Relaxed structures: F-43m SiC(110) on F-43m GaSb(110)

2 cells of SiC(110) on 1 of GaSb(110), with [001] along [1-10]; the film is strained by −0.7% and −0.7% in the plane and +0.3% along its normal. The learned potential PET-MAD placed the film on the substrate, for up to three pairs of terminations. DFT then relaxed up to 6 Å on each side of the interface, with the rest of the substrate held and the rest of the film rigid, and the same atoms of each slab alone.

The strained slab of F-43m SiC(110) alone (24 C and 24 Si atoms), relaxed in r2SCAN+rVV10:
48
Lattice="4.3202 0 0 0 6.1097 0 0 0 30.24" pbc="T T F"
C 0.085 2.639 6.635
C 0.084 5.694 6.634
Si 0.941 1.111 6.87
Si 0.941 4.166 6.87
Si 3.309 2.639 8.124
Si 3.308 5.694 8.124
C 2.245 1.112 8.166
C 2.245 4.166 8.167
Si 1.138 1.112 9.734
C 0.052 2.639 9.717
Si 1.138 4.167 9.734
C 0.051 5.694 9.717
C 2.224 1.113 11.264
Si 3.308 2.64 11.259
C 2.224 4.168 11.264
Si 3.308 5.695 11.259
Si 1.144 1.113 12.806
C 0.06 2.64 12.806
Si 1.144 4.168 12.806
C 0.06 5.695 12.806
C 2.22 1.113 14.349
Si 3.304 2.641 14.349
C 2.22 4.168 14.349
Si 3.304 5.696 14.349
Si 1.144 1.113 15.892
C 0.06 2.64 15.892
Si 1.144 4.168 15.892
C 0.06 5.695 15.892
C 2.22 1.113 17.435
Si 3.304 2.641 17.435
C 2.22 4.168 17.435
Si 3.304 5.696 17.435
Si 1.147 1.114 18.977
C 0.064 2.642 18.972
Si 1.147 4.169 18.977
C 0.064 5.697 18.972
C 2.216 1.114 20.523
Si 3.302 2.641 20.495
C 2.216 4.168 20.523
Si 3.302 5.696 20.495
Si 1.146 1.112 22.105
C 0.085 2.64 22.065
Si 1.146 4.167 22.105
C 0.085 5.695 22.065
Si 3.081 2.64 23.347
Si 3.081 5.695 23.347
C 2.251 1.111 23.59
C 2.251 4.165 23.59
